Relaxed structures from a DFT study of CH3N(C)CH2CH(CH2)O adsorbed on Ni(111)

They can include metastable forms and reference structures, such as a clean host or a free molecule. Learned potentials proposed many of the starting structures, and made any amorphous part.

A slab (C5H8NNi64O, net moment 38.1 μB), relaxed in rev-vdW-DF2 with the first 32 atoms held:
79
Lattice="9.8909 0 0 -4.9455 8.5658 0 0 0 22.5" pbc="T T F"
Ni 0 0 6
Ni 2.473 0 6
Ni 4.946 0 6
Ni 7.418 0 6
Ni -1.236 2.141 6
Ni 1.236 2.141 6
Ni 3.709 2.141 6
Ni 6.182 2.141 6
Ni -2.473 4.283 6
Ni 0 4.283 6
Ni 2.473 4.283 6
Ni 4.946 4.283 6
Ni -3.709 6.424 6
Ni -1.236 6.424 6
Ni 1.236 6.424 6
Ni 3.709 6.424 6
Ni 0 1.428 8.019
Ni 2.473 1.428 8.019
Ni 4.946 1.428 8.019
Ni 7.418 1.428 8.019
Ni -1.236 3.569 8.019
Ni 1.236 3.569 8.019
Ni 3.709 3.569 8.019
Ni 6.182 3.569 8.019
Ni -2.473 5.71 8.019
Ni 0 5.71 8.019
Ni 2.473 5.71 8.019
Ni 4.946 5.71 8.019
Ni -3.709 7.852 8.019
Ni -1.236 7.852 8.019
Ni 1.236 7.852 8.019
Ni 3.709 7.852 8.019
Ni 1.241 0.712 10.023
Ni 3.72 0.713 10.031
Ni 6.186 0.72 10.045
Ni 8.659 0.719 10.032
Ni 2.493 2.845 10.044
Ni 7.409 2.844 10.031
Ni 0.007 2.856 10.019
Ni -1.234 4.987 10.024
Ni 1.246 4.991 10.023
Ni 3.724 4.988 10.037
Ni -2.468 7.125 10.027
Ni 2.48 7.134 10.023
Ni 4.952 7.132 10.027
Ni 4.952 2.862 10.051
Ni 6.179 4.978 10.056
Ni 0.006 7.151 10.051
Ni 1.236 2.134 12.017
Ni 3.659 2.145 12.045
Ni 0.035 4.294 12.017
Ni 2.464 4.296 12.017
Ni -3.7 6.428 12.026
Ni -1.233 6.414 12.029
Ni 1.246 6.415 12.031
Ni 3.716 6.429 12.022
Ni -2.495 8.541 12.013
Ni 2.508 8.515 12.009
Ni -4.933 8.559 12.028
Ni -1.182 2.133 12.074
Ni 6.221 2.13 12.139
Ni -2.444 4.309 12.082
Ni 0.003 8.507 12.067
Ni 4.915 4.334 12.175
C 7.511 2.851 13.272
O 4.868 1.716 13.475
C 4.723 4.106 14.132
H 3.726 4.464 14.433
C 4.937 2.658 14.58
N 7.439 2.901 14.609
H 5.477 4.786 14.563
H -0.461 3.516 14.782
H 4.128 2.351 15.271
C 6.248 2.42 15.324
C -1.245 3.077 15.412
H 6.361 1.337 15.525
H -0.891 2.104 15.796
H 6.209 2.946 16.292
H -1.462 3.745 16.259

A slab (C5H8NNi64O, net moment 38 μB), relaxed in rev-vdW-DF2 with the first 32 atoms held:
79
Lattice="9.8909 0 0 -4.9455 8.5658 0 0 0 22.5" pbc="T T F"
Ni 0 0 6
Ni 2.473 0 6
Ni 4.946 0 6
Ni 7.418 0 6
Ni -1.236 2.141 6
Ni 1.236 2.141 6
Ni 3.709 2.141 6
Ni 6.182 2.141 6
Ni -2.473 4.283 6
Ni 0 4.283 6
Ni 2.473 4.283 6
Ni 4.946 4.283 6
Ni -3.709 6.424 6
Ni -1.236 6.424 6
Ni 1.236 6.424 6
Ni 3.709 6.424 6
Ni 0 1.428 8.019
Ni 2.473 1.428 8.019
Ni 4.946 1.428 8.019
Ni 7.418 1.428 8.019
Ni -1.236 3.569 8.019
Ni 1.236 3.569 8.019
Ni 3.709 3.569 8.019
Ni 6.182 3.569 8.019
Ni -2.473 5.71 8.019
Ni 0 5.71 8.019
Ni 2.473 5.71 8.019
Ni 4.946 5.71 8.019
Ni -3.709 7.852 8.019
Ni -1.236 7.852 8.019
Ni 1.236 7.852 8.019
Ni 3.709 7.852 8.019
Ni 3.718 0.706 10.043
Ni 6.173 0.703 10.029
Ni 8.655 0.711 10.023
Ni 4.957 2.847 10.032
Ni 7.428 2.849 10.019
Ni 0.006 2.857 10.023
Ni 2.476 2.856 10.022
Ni -1.23 5.009 10.042
Ni 1.242 5.008 10.038
Ni 3.713 4.996 10.026
Ni 6.187 4.992 10.023
Ni -2.465 7.139 10.03
Ni 4.941 7.14 10.027
Ni 1.257 0.703 10.055
Ni 0.013 7.134 10.05
Ni 2.461 7.136 10.058
Ni 1.239 2.144 12.031
Ni -1.202 2.155 12.017
Ni 3.686 2.187 12.005
Ni 0.012 4.26 12.018
Ni 2.484 4.28 12.023
Ni 4.95 4.284 12.03
Ni 7.417 4.273 12.017
Ni -1.258 6.367 12.036
Ni 3.721 6.418 12.027
Ni 6.149 6.407 12.012
Ni 4.945 8.562 12.029
Ni 2.429 0.019 12.078
Ni 4.967 0.026 12.129
Ni 7.462 0.001 12.076
Ni 6.207 2.181 12.077
Ni 1.265 6.365 12.183
C 6.235 0.774 13.27
O -1.045 7.646 13.456
C 0.933 6.309 14.137
H 0.726 5.27 14.436
N 6.234 0.685 14.606
H 1.897 6.61 14.579
C -0.208 7.234 14.574
H 7.816 2.04 14.782
H -0.891 6.697 15.26
C 0.251 8.487 15.313
C 7.041 1.592 15.417
H 4.322 0.579 15.492
H 6.412 2.397 15.836
H 7.511 1.032 16.239
H 0.665 8.194 16.291

A slab (C5H8NNi64O, net moment 38.8 μB), relaxed in rev-vdW-DF2 with the first 32 atoms held:
79
Lattice="9.8909 0 0 -4.9455 8.5658 0 0 0 22.5" pbc="T T F"
Ni 0 0 6
Ni 2.473 0 6
Ni 4.946 0 6
Ni 7.418 0 6
Ni -1.236 2.141 6
Ni 1.236 2.141 6
Ni 3.709 2.141 6
Ni 6.182 2.141 6
Ni -2.473 4.283 6
Ni 0 4.283 6
Ni 2.473 4.283 6
Ni 4.946 4.283 6
Ni -3.709 6.424 6
Ni -1.236 6.424 6
Ni 1.236 6.424 6
Ni 3.709 6.424 6
Ni 0 1.428 8.019
Ni 2.473 1.428 8.019
Ni 4.946 1.428 8.019
Ni 7.418 1.428 8.019
Ni -1.236 3.569 8.019
Ni 1.236 3.569 8.019
Ni 3.709 3.569 8.019
Ni 6.182 3.569 8.019
Ni -2.473 5.71 8.019
Ni 0 5.71 8.019
Ni 2.473 5.71 8.019
Ni 4.946 5.71 8.019
Ni -3.709 7.852 8.019
Ni -1.236 7.852 8.019
Ni 1.236 7.852 8.019
Ni 3.709 7.852 8.019
Ni 1.241 0.712 10.015
Ni 3.713 0.712 10.021
Ni 6.192 0.709 10.029
Ni 0.008 2.848 10.028
Ni 4.96 2.847 10.044
Ni 2.474 2.855 10.027
Ni -1.243 4.977 10.037
Ni 1.244 4.997 10.019
Ni 3.715 5 10.024
Ni 6.198 4.981 10.046
Ni -2.471 7.129 10.024
Ni 0.006 7.128 10.024
Ni 4.95 7.134 10.018
Ni 8.656 0.728 10.061
Ni 7.424 2.84 10.058
Ni 2.485 7.17 10.066
Ni 3.69 2.14 12.015
Ni 0.05 4.333 12.005
Ni 2.483 4.283 12.021
Ni 4.921 4.289 12.018
Ni -1.236 6.415 12.019
Ni 1.249 6.417 12.024
Ni 3.717 6.428 12.025
Ni 6.183 6.414 12.018
Ni -4.918 8.534 12.043
Ni -2.449 8.533 12.018
Ni -0.042 8.522 12.002
Ni 1.295 2.121 12.102
Ni 6.105 2.108 12.062
Ni 7.403 4.27 12.092
Ni -1.165 2.221 12.172
Ni 2.458 8.563 12.152
C 0.075 1.366 13.28
O 6.729 1.136 13.625
C -1.826 3.2 13.842
H 7.277 4.024 13.896
H -0.96 3.601 14.393
C 7.477 1.963 14.534
N -0.014 1.193 14.603
H 2.029 0.805 14.807
C 8.562 1.163 15.264
H 6.744 2.271 15.307
H 8.227 0.113 15.363
C 1.104 0.667 15.38
H -3.984 8.157 15.582
H 1.174 1.209 16.336
H 8.699 1.576 16.277

A slab (C5H8NNi64O, net moment 38.3 μB), relaxed in rev-vdW-DF2 with the first 32 atoms held:
79
Lattice="9.8909 0 0 -4.9455 8.5658 0 0 0 22.5" pbc="T T F"
Ni 0 0 6
Ni 2.473 0 6
Ni 4.946 0 6
Ni 7.418 0 6
Ni -1.236 2.141 6
Ni 1.236 2.141 6
Ni 3.709 2.141 6
Ni 6.182 2.141 6
Ni -2.473 4.283 6
Ni 0 4.283 6
Ni 2.473 4.283 6
Ni 4.946 4.283 6
Ni -3.709 6.424 6
Ni -1.236 6.424 6
Ni 1.236 6.424 6
Ni 3.709 6.424 6
Ni 0 1.428 8.019
Ni 2.473 1.428 8.019
Ni 4.946 1.428 8.019
Ni 7.418 1.428 8.019
Ni -1.236 3.569 8.019
Ni 1.236 3.569 8.019
Ni 3.709 3.569 8.019
Ni 6.182 3.569 8.019
Ni -2.473 5.71 8.019
Ni 0 5.71 8.019
Ni 2.473 5.71 8.019
Ni 4.946 5.71 8.019
Ni -3.709 7.852 8.019
Ni -1.236 7.852 8.019
Ni 1.236 7.852 8.019
Ni 3.709 7.852 8.019
Ni 1.244 0.715 10.022
Ni 3.722 0.714 10.029
Ni 6.188 0.705 10.037
Ni 8.662 0.707 10.02
Ni 7.412 2.84 10.036
Ni 0.004 2.857 10.019
Ni 2.486 2.853 10.034
Ni 4.953 2.855 10.045
Ni -1.235 4.989 10.027
Ni 1.248 5 10.023
Ni 6.178 4.98 10.042
Ni -2.465 7.129 10.027
Ni 2.486 7.136 10.038
Ni 4.952 7.13 10.027
Ni 3.734 4.983 10.058
Ni 0.011 7.155 10.061
Ni 1.23 2.145 12.012
Ni 3.627 2.175 12.018
Ni -2.443 4.314 12.02
Ni 0.015 4.286 12.019
Ni 2.462 4.304 12.021
Ni -3.697 6.416 12.024
Ni -1.225 6.407 12.031
Ni 1.259 6.419 12.034
Ni 3.726 6.418 12.032
Ni -4.903 8.54 12.024
Ni -2.495 8.537 12.008
Ni -1.166 2.139 12.065
Ni 6.23 2.118 12.103
Ni -0.011 8.493 12.1
Ni 2.533 8.543 12.11
Ni 4.982 4.284 12.192
C 7.533 1.485 13.284
O 4.788 1.56 13.386
C 5.395 3.845 14.099
H 6.429 4.123 14.368
C 5.08 2.405 14.531
N 7.448 1.541 14.619
H 4.716 4.563 14.589
H -0.419 1.055 14.815
H 4.168 2.391 15.158
C 6.172 1.704 15.333
C 8.583 1.146 15.45
H 5.808 0.702 15.632
H 8.38 0.176 15.937
H 8.758 1.909 16.224
H 6.373 2.281 16.252

A slab (C5H8NNi64O, net moment 38 μB), relaxed in rev-vdW-DF2 with the first 32 atoms held:
79
Lattice="9.8909 0 0 -4.9455 8.5658 0 0 0 22.5" pbc="T T F"
Ni 0 0 6
Ni 2.473 0 6
Ni 4.946 0 6
Ni 7.418 0 6
Ni -1.236 2.141 6
Ni 1.236 2.141 6
Ni 3.709 2.141 6
Ni 6.182 2.141 6
Ni -2.473 4.283 6
Ni 0 4.283 6
Ni 2.473 4.283 6
Ni 4.946 4.283 6
Ni -3.709 6.424 6
Ni -1.236 6.424 6
Ni 1.236 6.424 6
Ni 3.709 6.424 6
Ni 0 1.428 8.019
Ni 2.473 1.428 8.019
Ni 4.946 1.428 8.019
Ni 7.418 1.428 8.019
Ni -1.236 3.569 8.019
Ni 1.236 3.569 8.019
Ni 3.709 3.569 8.019
Ni 6.182 3.569 8.019
Ni -2.473 5.71 8.019
Ni 0 5.71 8.019
Ni 2.473 5.71 8.019
Ni 4.946 5.71 8.019
Ni -3.709 7.852 8.019
Ni -1.236 7.852 8.019
Ni 1.236 7.852 8.019
Ni 3.709 7.852 8.019
Ni 1.241 0.705 10.022
Ni 3.718 0.71 10.019
Ni 6.188 0.715 10.028
Ni 8.66 0.704 10.026
Ni 0.003 2.851 10.025
Ni 2.482 2.854 10.026
Ni 7.421 2.854 10.023
Ni -1.24 4.992 10.023
Ni 1.241 4.995 10.026
Ni 3.723 4.992 10.042
Ni -2.477 7.125 10.028
Ni 0.003 7.137 10.02
Ni 2.493 7.128 10.047
Ni 4.955 2.871 10.058
Ni 6.179 5.001 10.064
Ni 4.953 7.12 10.055
Ni 0.005 0.009 12.019
Ni 2.492 0 12.011
Ni -1.2 2.118 12.021
Ni 1.237 2.127 12.025
Ni 3.682 2.097 12.016
Ni 2.425 4.248 12.01
Ni -0.005 4.272 12.02
Ni -1.222 6.418 12.01
Ni 1.211 6.427 12.014
Ni 0.009 8.562 12.02
Ni 2.474 8.563 12.021
Ni 6.211 2.1 12.091
Ni -2.443 4.268 12.08
Ni 3.677 6.441 12.079
Ni 4.929 4.25 12.209
Ni -3.649 6.484 12.159
C 6.237 3.485 13.297
O 4.078 5.331 13.585
C -3.729 6.579 14.125
H -3.851 7.633 14.42
H -2.76 6.226 14.514
N 6.32 3.598 14.628
C 4.993 5.732 14.627
H 7.77 2.097 14.742
H 4.381 6.324 15.337
C 7.1 2.647 15.414
C 5.411 4.473 15.383
H 4.505 3.898 15.657
H 6.431 1.928 15.92
H 7.69 3.188 16.17
H 5.927 4.764 16.312
